Relaxed crystal structures

MnTeO4 (Cm), relaxed in r2SCAN:
{"group": "Cm", "cell": {"a": 9.125, "b": 6.561, "c": 9.381, "beta": 92.18}, "sites": [["Mn", "2a", 0, 0, 0], ["Mn", "2a", 0.1188, 0, 0.6282], ["Mn", "2a", 0.4899, 0, 0.5053], ["Mn", "2a", 0.6274, 0, 0.1301], ["Te", "2a", 0.2511, 0, 0.2717], ["Te", "2a", 0.3931, 0, 0.8943], ["Te", "2a", 0.7562, 0, 0.7546], ["Te", "2a", 0.8771, 0, 0.3945], ["O", "2a", 0.0266, 0, 0.25], ["O", "2a", 0.221, 0, 0.0697], ["O", "2a", 0.2622, 0, 0.4777], ["O", "2a", 0.4596, 0, 0.2815], ["O", "2a", 0.5385, 0, 0.7362], ["O", "2a", 0.7239, 0, 0.5342], ["O", "2a", 0.7792, 0, 0.9617], ["O", "2a", 0.9695, 0, 0.7698], ["O", "4b", 0.0073, 0.2982, 0.0056], ["O", "4b", 0.2463, 0.2119, 0.7387], ["O", "4b", 0.2547, 0.3083, 0.2732], ["O", "4b", 0.4879, 0.3031, 0.504]]}

MnOsO4 (I41md), relaxed in r2SCAN+U:
{"group": "I4_1md", "cell": {"a": 6.379, "c": 6.251}, "sites": [["Mn", "4a", 0, 0, 0], ["Os", "4a", 0, 0, 0.5143], ["O", "8b", 0, 0.298, -0.0066], ["O", "8b", 0, 0.3021, 0.526]]}
